Relaxed structures: Pnma Ca2Si(011) on Pn-3m Cu2O(110)

1 cell of Ca2Si(011) on 3 of Cu2O(110), with [100] along [1-11]; the film is strained by +1.8% and −3.2% in the plane and +0.4% along its normal. The learned potential PET-MAD placed the film on the substrate, for up to three pairs of terminations. DFT then relaxed up to 6 Å on each side of the interface, with the rest of the substrate held and the rest of the film rigid, and the same atoms of each slab alone.

The interface (48 Ca, 96 Cu, 48 O and 24 Si atoms), relaxed in r2SCAN+rVV10:
216
Lattice="4.2398 5.996 0 -8.4796 5.996 0 0 0 60.48" pbc="T T F"
Cu -2.422 3.002 6.537
Cu 1.818 3.002 6.537
Cu -2.422 8.998 6.537
O -4.191 3.002 7.19
O 0.049 3.002 7.19
O -6.235 6.001 7.219
O -1.995 6.001 7.219
O 2.245 6.001 7.219
O -4.191 8.998 7.19
Cu -0.877 1.411 7.348
Cu -5.117 7.407 7.348
Cu -0.877 7.407 7.348
Cu -5.115 4.595 7.352
Cu -0.875 4.595 7.352
Cu -5.115 10.591 7.352
Cu -7.337 6.001 8.666
Cu -3.097 6.001 8.666
Cu 1.143 6.001 8.666
Cu -3.316 2.997 8.853
Cu 0.923 2.997 8.853
Cu -3.316 8.993 8.853
Cu -1 1.518 10.209
O -2.087 3.004 10.232
Cu -5.236 4.486 10.204
Cu -0.996 4.486 10.204
O -8.429 6.001 10.166
O -4.189 6.001 10.166
O 0.05 6.001 10.166
Cu -5.24 7.514 10.209
Cu -1 7.514 10.209
O -6.327 9 10.232
O -2.087 9 10.232
Cu -5.236 10.482 10.204
Cu -3.18 2.998 11.688
Cu 1.06 2.998 11.688
Cu -7.42 5.996 11.688
Cu -3.18 5.996 11.688
Cu 1.06 5.996 11.688
Cu -3.18 8.994 11.688
Cu -1.06 1.499 13.187
O -4.24 2.998 13.187
O 0 2.998 13.187
Cu -5.3 4.497 13.187
Cu -1.06 4.497 13.187
Cu 3.18 4.497 13.187
O -6.36 5.996 13.187
O -2.12 5.996 13.187
O 2.12 5.996 13.187
Cu -5.3 7.495 13.187
Cu -1.06 7.495 13.187
O -4.24 8.994 13.187
Cu -3.18 2.998 14.686
Cu 1.06 2.998 14.686
Cu -7.42 5.996 14.686
Cu -3.18 5.996 14.686
Cu 1.06 5.996 14.686
Cu -3.18 8.994 14.686
O 0 0 16.185
Cu -1.06 1.499 16.185
O -2.12 2.998 16.185
O 2.12 2.998 16.185
Cu -5.3 4.497 16.185
Cu -1.06 4.497 16.185
Cu 3.18 4.497 16.185
O -4.24 5.996 16.185
O 0 5.996 16.185
Cu -5.3 7.495 16.185
Cu -1.06 7.495 16.185
O -2.12 8.994 16.185
Cu -3.18 2.998 17.684
Cu 1.06 2.998 17.684
Cu -7.42 5.996 17.684
Cu -3.18 5.996 17.684
Cu 1.06 5.996 17.684
Cu -3.18 8.994 17.684
Cu -1.06 1.499 19.183
O -4.24 2.998 19.183
O 0 2.998 19.183
Cu -5.3 4.497 19.183
Cu -1.06 4.497 19.183
Cu 3.18 4.497 19.183
O -6.36 5.996 19.183
O -2.12 5.996 19.183
O 2.12 5.996 19.183
Cu -5.3 7.495 19.183
Cu -1.06 7.495 19.183
O -4.24 8.994 19.183
Cu -3.18 2.998 20.682
Cu 1.06 2.998 20.682
Cu -7.42 5.996 20.682
Cu -3.18 5.996 20.682
Cu 1.06 5.996 20.682
Cu -3.18 8.994 20.682
O 0 0 22.181
Cu -1.06 1.499 22.181
O -2.12 2.998 22.181
O 2.12 2.998 22.181
Cu -5.3 4.497 22.181
Cu -1.06 4.497 22.181
Cu 3.18 4.497 22.181
O -4.24 5.996 22.181
O 0 5.996 22.181
Cu -5.3 7.495 22.181
Cu -1.06 7.495 22.181
O -2.12 8.994 22.181
Cu -3.18 2.998 23.68
Cu 1.06 2.998 23.68
Cu -7.42 5.996 23.68
Cu -3.18 5.996 23.68
Cu 1.06 5.996 23.68
Cu -3.18 8.994 23.68
Cu -1.101 7.511 24.938
O -4.47 8.859 24.95
Cu -1.027 1.577 25.069
O -0.026 3.117 25.139
Cu 3.061 4.44 25.082
Cu -5.227 4.482 25.111
Cu -1.089 4.642 25.136
O 2.181 6.057 25.126
Cu -5.467 7.354 25.148
O -4.083 2.985 25.307
O -6.475 5.845 25.259
O -2.278 6.057 25.269
Cu -3.268 8.761 26.334
Cu 0.941 6.344 26.437
Cu -2.648 3.111 26.595
Cu -3.467 11.4 26.605
Cu 0.997 2.925 26.66
Cu -3.273 6.15 26.902
Cu -0.861 8.905 27.025
O -4.831 10.521 27.498
O -0.296 6.827 27.708
Cu -0.692 4.968 27.799
O -2.46 8.786 27.992
O -1.573 3.352 28.08
O 1.719 2.676 28.311
Cu 1.835 4.703 28.504
Cu -6.693 6.759 28.452
O -3.76 6.347 28.703
Cu 3.969 5.72 28.948
Cu 1.238 7.055 28.893
Cu -2.222 10.478 28.929
Ca -4.588 8.646 28.966
Ca -3.24 4.243 29.345
Ca -1.785 7.206 29.432
Ca -0.107 2.632 29.675
Cu 0.404 5.291 30.441
Cu -5.276 6.104 30.395
Si 2.508 6.264 30.564
Si -1.406 9.76 30.975
Si -1.307 4.865 31.84
Ca -7.612 5.677 31.815
Si -5.539 7.87 31.873
Ca 0.403 7.753 31.991
Ca 1.941 4.473 32.976
Ca -4.111 5.115 33.101
Ca -2.928 8.576 33.414
Ca -0.875 2.287 33.653
Ca -1.115 5.697 34.7
Ca -6.129 7.563 34.728
Si 0.437 8.258 34.814
Si -3.817 11.24 34.814
Si 0.588 3.619 36.034
Si -3.634 6.63 36.034
Ca -5.561 4.297 36.174
Ca 2.153 6.205 36.172
Ca -2.262 3.557 37.267
Ca -4.525 9.339 37.263
Ca -7.553 6.985 37.84
Ca -1.04 7.196 37.838
Ca 0.758 4.334 38.932
Ca -4.246 6.25 38.933
Si 2.321 6.926 39.07
Si -1.933 9.908 39.071
Si -1.75 5.298 40.291
Si -6.008 8.282 40.291
Ca -3.677 2.965 40.43
Ca -4.443 10.869 40.428
Ca -0.378 2.225 41.524
Ca -2.641 8.007 41.52
Ca -5.669 5.653 42.096
Ca 0.844 5.864 42.095
Ca -2.362 4.918 43.189
Ca -5.838 8.998 43.189
Si -0.049 8.575 43.327
Si -4.275 11.59 43.327
Si 0.134 3.966 44.547
Si -4.124 6.95 44.547
Ca -1.793 1.632 44.687
Ca -2.559 9.537 44.685
Ca -0.757 6.675 45.776
Ca -6.974 6.889 45.78
Ca -3.785 4.321 46.353
Ca 2.727 4.532 46.351
Ca -0.478 3.586 47.446
Ca -3.954 7.665 47.445
Si 1.835 7.243 47.584
Si -2.391 10.258 47.583
Si -2.24 5.618 48.804
Si -6.462 8.63 48.804
Ca 0.091 0.3 48.943
Ca -0.675 8.205 48.941
Ca 1.138 5.293 50.086
Ca -5.036 5.558 50.086
Ca -1.896 3.152 50.542
Ca -4.027 9.131 50.545
Ca 1.169 2.009 51.754
Si 3.674 5.657 51.829
Ca -1.93 6.617 51.751
Si -0.298 9.036 51.827
Si -0.263 4.394 52.983
Si -4.653 7.176 52.977
Ca -6.52 4.788 53.205
Ca 1.362 6.948 53.201
Ca 2.621 3.752 53.973
Ca -3.094 4.672 53.967

The strained slab of Pnma Ca2Si(011) alone (48 Ca and 24 Si atoms), relaxed in r2SCAN+rVV10:
72
Lattice="4.2398 5.996 0 -8.4796 5.996 0 0 0 38.4" pbc="T T F"
Ca -2.937 3.152 7.063
Ca -4.381 10.104 7.064
Ca 0.528 3.079 7.784
Ca -3.156 6.86 7.785
Si 2.86 6.682 8.037
Si -1.537 9.458 8.037
Si -1.484 4.795 9.158
Si -5.445 8.188 9.158
Ca -7.204 5.85 9.261
Ca 0.134 7.233 9.263
Ca -4.138 4.712 10.463
Ca 2.23 4.722 10.46
Ca -0.974 2.286 10.918
Ca -2.91 8.544 10.915
Ca -1.137 5.614 12.078
Ca -6.101 7.589 12.079
Si 0.467 8.227 12.203
Si -3.786 11.209 12.204
Si 0.618 3.587 13.424
Si -3.604 6.599 13.424
Ca -5.531 4.266 13.563
Ca 2.183 6.174 13.562
Ca -2.232 3.526 14.657
Ca -4.495 9.308 14.653
Ca -7.523 6.954 15.229
Ca -1.01 7.165 15.228
Ca 0.788 4.303 16.322
Ca -4.215 6.219 16.323
Si 2.351 6.895 16.46
Si -1.903 9.877 16.46
Si -1.72 5.267 17.68
Si -5.978 8.251 17.68
Ca -3.647 2.933 17.82
Ca -4.412 10.838 17.818
Ca -0.348 2.194 18.913
Ca -2.611 7.976 18.909
Ca -5.639 5.622 19.486
Ca 0.874 5.833 19.484
Ca -2.331 4.887 20.579
Ca -5.808 8.966 20.578
Si -0.019 8.544 20.717
Si -4.245 11.559 20.716
Si 0.164 3.935 21.937
Si -4.094 6.919 21.937
Ca -1.763 1.601 22.076
Ca -2.528 9.506 22.075
Ca -0.727 6.644 23.166
Ca -6.943 6.858 23.17
Ca -3.755 4.29 23.742
Ca 2.758 4.501 23.741
Ca -0.448 3.555 24.835
Ca -3.924 7.634 24.835
Si 1.865 7.212 24.973
Si -2.361 10.226 24.973
Si -2.21 5.587 26.193
Si -6.432 8.599 26.193
Ca 0.121 0.269 26.333
Ca -0.645 8.174 26.331
Ca 1.168 5.262 27.476
Ca -5.006 5.527 27.475
Ca -1.866 3.121 27.931
Ca -3.997 9.1 27.935
Ca 1.2 1.978 29.144
Ca -1.9 6.587 29.141
Si 3.704 5.626 29.219
Si -0.268 9.005 29.216
Si -0.233 4.362 30.372
Si -4.623 7.145 30.366
Ca -6.49 4.757 30.594
Ca 1.393 6.917 30.59
Ca -3.064 4.641 31.356
Ca -5.829 9.716 31.363
